Relaxed point defects in CuInSe2 (I-42d)

Each is one defect in a periodic cell, named by the atoms that it adds and removes. Nearby atoms may have rearranged, and its site needn't be the most stable one. Unless it was free, the lattice is the bulk crystal's, which may come from another functional.

One interstitial Cu atom (Cu13In12Se24, charge -1), loosely relaxed in r2SCAN:
49
Lattice="2.9021 -8.7064 -5.8347 2.9021 8.7064 -5.8347 8.7064 -2.9021 5.8347" pbc="T T T"
Cu 5.828 -2.741 -8.648
Se 4.424 1.61 -7.314
Se 4.444 -4.136 -7.176
Se 7.35 -1.591 -7.23
Cu 8.806 -2.97 -5.857
In 5.768 5.804 -5.862
In 5.843 -5.773 -5.774
Cu 2.922 -2.88 -5.835
In 5.813 -0.011 -5.814
Cu 8.649 2.93 -5.769
Se 4.214 -7.253 -4.371
Se 13.308 -4.207 -4.394
Se 10.045 -1.479 -4.41
Se 4.15 -1.412 -4.367
Se 7.436 -4.279 -4.342
Se 7.403 1.442 -4.345
Se 4.278 4.297 -4.333
Cu 8.722 -0.054 -2.987
In 11.586 2.87 -2.962
In 5.845 -8.684 -2.913
Cu 2.934 -5.777 -2.945
In 5.77 -2.868 -2.942
In 11.65 -2.897 -2.917
Cu 2.804 -0.034 -2.937
Cu 8.554 -5.752 -2.798
In 5.861 2.85 -2.77
Cu 8.763 5.814 -2.812
Se 10.278 -10.159 -1.607
Se 10.172 1.235 -1.572
Se 10.18 -4.552 -1.505
Se 4.351 -4.508 -1.462
Se 1.397 -1.3 -1.461
Se 7.235 -1.282 -1.476
Se 4.243 1.262 -1.498
Se 7.396 4.412 -1.359
Se 7.196 -7.089 -1.344
Cu 11.587 -11.469 -0.08
In 8.688 -2.961 -0.057
Cu 11.568 -0.152 -0.11
Cu 5.618 -0.14 -0.079
In 8.775 -8.739 -0.036
In 8.643 2.648 0.283
Se 10.353 -7.249 1.431
Se 10.279 -1.569 1.399
Se 6.549 1.44 1.436
Cu 10.607 1.525 1.402
Se 7.064 -4.335 1.466
Se 4.475 -1.559 1.503
In 8.698 0.343 2.615

One interstitial Cu atom (Cu13In12Se24, charge -3), relaxed in r2SCAN:
49
Lattice="2.9021 -8.7064 -5.8347 2.9021 8.7064 -5.8347 8.7064 -2.9021 5.8347" pbc="T T T"
In 8.598 0.004 -8.774
Cu 5.785 2.95 -8.698
Cu 5.949 -3.137 -8.581
Se 4.376 1.438 -7.432
Se 7.359 -1.67 -7.173
Se 4.365 -4.131 -7.144
In 5.844 -0.004 -5.856
In 5.873 -5.732 -5.797
Cu 8.5 2.974 -5.828
Cu 8.838 -2.87 -5.707
In 5.285 6.022 -5.652
Se 2.918 7.12 -4.598
Se 4.192 -7.125 -4.418
Se 4.203 -1.44 -4.421
Se 7.407 -4.269 -4.28
Se 10.184 -1.468 -4.324
Se 7.514 1.34 -4.331
Se 4.31 3.971 -4.292
In 11.898 -3.352 -3.238
Cu 2.976 0.105 -3.09
Cu 8.84 -0.105 -2.883
Cu 8.531 -5.802 -2.757
In 5.665 -2.925 -2.834
In 6.027 2.759 -2.737
Se 1.462 -1.179 -1.808
Se 10.277 -10.054 -1.707
Se 7.22 -1.288 -1.48
Se 4.293 1.265 -1.465
Se 10.171 1.354 -1.489
Se 7.066 -7.095 -1.37
Se 10.08 -4.518 -1.441
Se 7.351 4.51 -1.36
Se 4.112 -4.368 -1.326
Cu 11.645 -0.097 -0.196
In 8.716 -8.744 -0.112
Cu 5.622 -0.167 -0.052
Cu 11.497 -5.747 0.032
In 8.639 -2.952 -0.013
Cu 10.694 2.045 0.807
In 8.441 3.205 0.754
Se 10.304 -1.492 1.316
Se 10.291 -7.284 1.415
Se 6.97 -4.333 1.443
Se 4.369 -1.533 1.481
Se 6.569 1.382 1.491
In 8.981 0.594 2.348
In 8.644 -5.821 2.82
Cu 5.839 -2.82 3
Cu 8.778 -2.661 5.486

One interstitial Cu atom (Cu13In12Se24, charge -2, atomic moments summing to 0.7 μB), relaxed in r2SCAN:
49
Lattice="2.9021 -8.7064 -5.8347 2.9021 8.7064 -5.8347 8.7064 -2.9021 5.8347" pbc="T T T"
Se 5.966 -1.491 -10.302
In 8.481 -0.054 -8.806
Cu 5.739 2.978 -8.706
Cu 5.954 -3.222 -8.63
Se 4.371 1.467 -7.395
Se 4.266 -4.18 -7.303
Se 7.326 -1.73 -7.127
In 5.869 -5.688 -5.862
In 5.847 -0.009 -5.854
Cu 8.543 2.973 -5.88
In 11.481 0.05 -5.845
Cu 8.821 -2.859 -5.659
In 5.396 6.028 -5.701
Se 4.192 -7.034 -4.432
Se 4.203 -1.444 -4.429
Se 7.535 1.35 -4.371
Se 7.415 -4.306 -4.289
Se 10.158 -1.484 -4.259
Se 4.357 4.001 -4.311
In 11.923 -3.331 -3.208
Cu 2.969 0.136 -3.122
In 5.687 -2.927 -2.851
Cu 8.752 -0.134 -2.895
Cu 8.589 5.781 -2.908
Cu 8.613 -5.853 -2.822
In 6.015 2.709 -2.77
Se 1.469 -1.139 -1.802
Se 10.046 -10.278 -1.497
Se 7.052 -7.106 -1.47
Se 10.084 -4.503 -1.455
Se 7.197 -1.284 -1.46
Se 10.144 1.326 -1.491
Se 4.128 -4.372 -1.355
Se 4.308 1.253 -1.438
Se 7.239 4.498 -1.385
Cu 0.136 0.253 -0.274
Cu 11.674 -0.045 -0.166
Cu 11.528 -5.746 -0.008
In 8.664 -2.927 -0.019
Cu 5.708 -0.086 0.011
Cu 10.987 2.315 0.461
In 8.61 3.323 0.621
Se 10.267 -7.237 1.415
Se 6.971 -4.32 1.421
Se 10.261 -1.372 1.357
Se 4.399 -1.46 1.479
Se 6.891 1.393 1.483
In 8.628 -5.77 2.843
In 8.607 0.02 2.856

One interstitial Cu atom (Cu13In12Se24, atomic moments summing to 0.7 μB), relaxed in r2SCAN:
49
Lattice="2.9021 -8.7064 -5.8347 2.9021 8.7064 -5.8347 8.7064 -2.9021 5.8347" pbc="T T T"
Cu 5.831 -2.801 -8.665
Se 4.404 1.613 -7.314
Se 4.388 -4.158 -7.229
Se 7.309 -1.595 -7.246
In 5.813 -5.789 -5.799
Cu 8.76 -2.936 -5.835
In 5.807 -0.002 -5.806
Cu 8.669 2.905 -5.795
Se 4.185 -7.254 -4.375
Se 7.421 -4.313 -4.367
Se 13.266 -4.29 -4.39
Se 10.023 -1.471 -4.386
Se 4.159 -1.434 -4.374
Se 4.278 4.324 -4.354
Se 7.423 1.437 -4.345
In 5.815 -8.684 -2.914
Cu 2.921 -5.774 -2.939
Cu 8.598 -5.78 -2.865
In 5.779 -2.889 -2.931
In 11.626 -2.906 -2.9
Cu 2.851 -0.031 -2.921
Cu 8.72 -0.047 -2.941
In 5.847 2.855 -2.822
Se 10.227 -10.241 -1.53
Se 4.353 -4.522 -1.458
Se 10.149 -4.542 -1.492
Se 1.422 -1.299 -1.459
Se 7.239 -1.288 -1.471
Se 4.281 1.271 -1.479
Se 10.159 1.265 -1.504
Se 7.218 -7.088 -1.394
Se 7.328 4.496 -1.427
Cu 5.695 -0.075 -0.058
Cu 11.602 -0.11 -0.068
Cu 11.609 -11.547 -0.045
In 8.739 -8.721 -0.013
Cu 11.603 -5.776 -0.007
In 2.912 -2.881 -0.024
In 8.685 -2.936 -0.034
In 8.625 2.795 0.129
Se 10.339 -7.244 1.44
Se 10.305 -1.53 1.431
Se 6.768 1.445 1.438
Cu 10.553 1.523 1.397
Se 7.074 -4.355 1.455
Se 4.505 -1.488 1.486
In 8.684 0.171 2.761
In 8.696 -5.818 2.892
Cu 5.861 -2.888 2.948

One interstitial Cu atom (Cu33In32Se64, charge +1), relaxed in r2SCAN:
129
Lattice="11.6086 11.6086 0 -11.6086 11.6086 0 0 11.6086 11.6693" pbc="T T T"
In -2.9 2.915 0.007
In -2.913 8.693 0.008
In 8.73 8.891 0.002
Cu -11.581 11.645 0.023
Cu -5.837 11.569 0.025
In -8.679 14.523 0
In 2.87 14.548 0.005
In 2.866 20.301 0.002
Cu -2.873 17.423 0.167
Se 4.529 10.177 1.433
Se 1.276 13.042 1.443
Se -7.028 15.974 1.435
Se -1.271 4.362 1.462
Se 1.301 7.239 1.457
Se -4.541 7.26 1.474
Se -7.113 10.128 1.47
Se -1.273 10.148 1.451
Se -4.567 13.002 1.517
Se -10.306 13.098 1.477
Se 7.073 13.081 1.465
Se -1.358 15.902 1.46
Se 4.502 15.994 1.45
Se -4.45 18.919 1.472
Se 1.223 18.86 1.454
Se -1.242 21.832 1.507
In -2.907 5.805 2.914
Cu 0.023 8.678 2.895
In -2.905 11.547 2.94
In 2.904 11.604 2.919
In 8.705 11.664 2.94
Cu -11.587 14.541 2.939
Cu -5.842 14.486 2.942
Cu 5.775 14.538 2.898
In -8.676 17.395 2.9
In 2.873 17.429 2.91
Cu 0.031 20.336 2.947
Cu 5.774 20.284 2.946
In 2.897 23.215 2.921
Cu 5.759 8.795 2.957
Cu 0.048 14.398 2.968
In -2.898 17.406 3.053
Se -1.452 7.439 4.368
Se -4.37 9.956 4.404
Se 1.453 9.981 4.37
Se -7.271 13.226 4.4
Se -1.489 13.226 4.383
Se 4.349 13.241 4.368
Se -10.129 15.805 4.387
Se -4.387 15.775 4.41
Se 1.42 15.803 4.358
Se 7.251 15.79 4.373
Se -7.227 19.029 4.357
Se 4.322 19.033 4.397
Se -1.42 19.053 4.411
Se -4.321 21.603 4.379
Se 1.459 21.609 4.407
Se -1.438 24.877 4.396
In -0.003 5.813 5.816
In 0.004 11.615 5.815
In 5.796 11.597 5.814
Cu 2.881 14.53 5.803
In 5.802 17.405 5.827
Cu -8.679 20.289 5.804
In -0.015 23.221 5.849
In 5.804 23.211 5.847
Cu -2.893 14.531 5.869
In -5.823 17.413 5.873
In 0.016 17.407 5.877
Cu -2.917 20.285 5.866
Cu 2.914 20.331 5.874
Cu 8.702 20.285 5.859
Cu 2.905 26.126 5.864
Cu -2.889 26.151 5.857
Se -1.629 10.18 7.283
Se -4.189 13.08 7.291
Se 1.62 13.073 7.269
Se -7.443 15.967 7.328
Se -1.62 15.974 7.327
Se 4.16 15.975 7.286
Se 7.422 18.846 7.307
Se -9.963 18.856 7.27
Se -4.191 18.858 7.317
Se 1.641 18.871 7.312
Se -1.625 21.75 7.302
Se -7.429 21.766 7.283
Se 4.183 21.785 7.329
Se -4.175 24.655 7.266
Se 1.61 24.681 7.298
Se -1.617 27.603 7.312
In 0.075 8.777 8.675
Cu -2.893 11.645 8.74
Cu 2.898 11.612 8.726
In 5.741 14.441 8.679
Cu -2.926 23.176 8.741
In 0.011 14.504 8.76
Cu -2.907 17.41 8.792
Cu 2.935 17.438 8.784
In -5.82 20.318 8.76
In -0.001 20.303 8.767
In 5.81 20.311 8.752
Cu 2.884 23.239 8.76
In -0.008 26.129 8.754
In 5.803 26.123 8.771
Cu -2.886 29.036 8.792
Cu 2.865 28.994 8.783
Se -1.445 12.9 10.224
Se -4.367 16.145 10.232
Se 1.475 16.134 10.204
Se -7.285 18.703 10.206
Se -1.445 18.689 10.232
Se 4.425 18.667 10.239
Se -4.37 21.933 10.225
Se 1.48 21.912 10.212
Se -10.152 21.971 10.218
Se 7.228 22.004 10.182
Se -1.425 24.438 10.175
Se -7.262 24.476 10.218
Se 4.317 24.533 10.22
Se -4.315 27.626 10.167
Se 1.379 27.778 10.244
Se -1.475 30.438 10.179
Cu 0.02 23.175 11.648
Cu -5.831 17.44 11.663
Cu 0.027 17.389 11.665
In 2.931 20.28 11.665
Cu 5.785 23.258 11.656
In -2.939 25.928 11.661
Cu -5.631 28.989 11.654
Cu -0.164 29.049 11.667
